Relaxed crystal structures

La2ZrSe5 (Pnma), relaxed in r2SCAN+rVV10:
{"group": "Pnma", "cell": {"a": 11.996, "b": 8.558, "c": 7.734}, "sites": [["La", "8d", 0.1723, 0.0002, 0.057], ["Zr", "4c", 0.0099, 0.25, 0.5756], ["Se", "4c", 0.0048, 0.25, 0.9446], ["Se", "4c", 0.1914, 0.25, 0.3573], ["Se", "4c", 0.2908, 0.25, 0.8389], ["Se", "8d", 0.0746, 0.5366, 0.6773]]}

La2ZrS5 (Pnma), relaxed in r2SCAN+rVV10:
{"group": "Pnma", "cell": {"a": 11.501, "b": 8.223, "c": 7.403}, "sites": [["La", "8d", 0.1715, 0.0017, 0.0576], ["Zr", "4c", 0.0099, 0.25, 0.5729], ["S", "4c", 0.0044, 0.25, 0.9422], ["S", "4c", 0.192, 0.25, 0.36], ["S", "4c", 0.292, 0.25, 0.8396], ["S", "8d", 0.074, 0.5347, 0.6768]]}

Sc2HfS5 (C2/m), relaxed in r2SCAN+rVV10:
{"group": "C2/m", "cell": {"a": 12.462, "b": 3.647, "c": 9.178, "beta": 122.58}, "sites": [["Sc", "4i", 0.4113, 0, 0.6049], ["Hf", "2a", 0, 0, 0], ["S", "4i", 0.1898, 0, 0.3106], ["S", "4i", 0.4031, 0, 0.0857], ["S", "2c", 0, 0, 0.5]]}

Lu2HfS5 (C2/m), relaxed in r2SCAN+rVV10:
{"group": "C2/m", "cell": {"a": 12.944, "b": 3.739, "c": 9.532, "beta": 124.35}, "sites": [["Lu", "4i", 0.4136, 0, 0.6068], ["Hf", "2a", 0, 0, 0], ["S", "4i", 0.1869, 0, 0.3092], ["S", "4i", 0.4029, 0, 0.0722], ["S", "2c", 0, 0, 0.5]]}

Er2HfS5 (Pnma), relaxed in r2SCAN+rVV10:
{"group": "Pnma", "cell": {"a": 11.439, "b": 7.631, "c": 7.173}, "sites": [["Er", "8d", 0.179, 0.9972, 0.021], ["Hf", "4c", 0.0051, 0.25, 0.576], ["S", "4c", 0.0028, 0.25, 0.9496], ["S", "4c", 0.1809, 0.25, 0.3303], ["S", "4c", 0.2916, 0.25, 0.8087], ["S", "8d", 0.0952, 0.5367, 0.6611]]}

Er2HfS5 (C2/m), relaxed in r2SCAN+rVV10:
{"group": "C2/m", "cell": {"a": 13.127, "b": 3.772, "c": 9.71, "beta": 125.45}, "sites": [["Er", "4i", 0.4163, 0, 0.6093], ["Hf", "2a", 0, 0, 0], ["S", "4i", 0.185, 0, 0.3098], ["S", "4i", 0.4017, 0, 0.0649], ["S", "2c", 0, 0, 0.5]]}

Er2HfS5 (C2/m), relaxed in r2SCAN:
{"group": "C2/m", "cell": {"a": 13.396, "b": 3.787, "c": 9.713, "beta": 125.4}, "sites": [["Er", "4i", 0.4139, 0, 0.6049], ["Hf", "2a", 0, 0, 0], ["S", "4i", 0.183, 0, 0.3101], ["S", "4i", 0.4067, 0, 0.0691], ["S", "2c", 0, 0, 0.5]]}

Er2HfS5 (C2/m), relaxed in r2SCAN+rVV10:
{"group": "C2/m", "cell": {"a": 6.525, "b": 18.912, "c": 6.643, "beta": 110.34}, "sites": [["Er", "2a", 0, 0, 0], ["Er", "2d", 0, 0.5, 0.5], ["Er", "4g", 0, 0.3963, 0], ["Hf", "4g", 0, 0.2049, 0], ["S", "4i", 0.7425, 0, 0.2481], ["S", "8j", 0.759, 0.2059, 0.2285], ["S", "8j", 0.7446, 0.3981, 0.2422]]}

Er2HfS5 (Pbam), relaxed in r2SCAN+rVV10:
{"group": "Pbam", "cell": {"a": 11.181, "b": 7.744, "c": 3.727}, "sites": [["Er", "4h", 0.1769, 0.0215, 0.5], ["Hf", "2c", 0, 0.5, 0], ["S", "2a", 0, 0, 0], ["S", "4g", 0.1932, 0.3228, 0], ["S", "4h", 0.0952, 0.6691, 0.5]]}
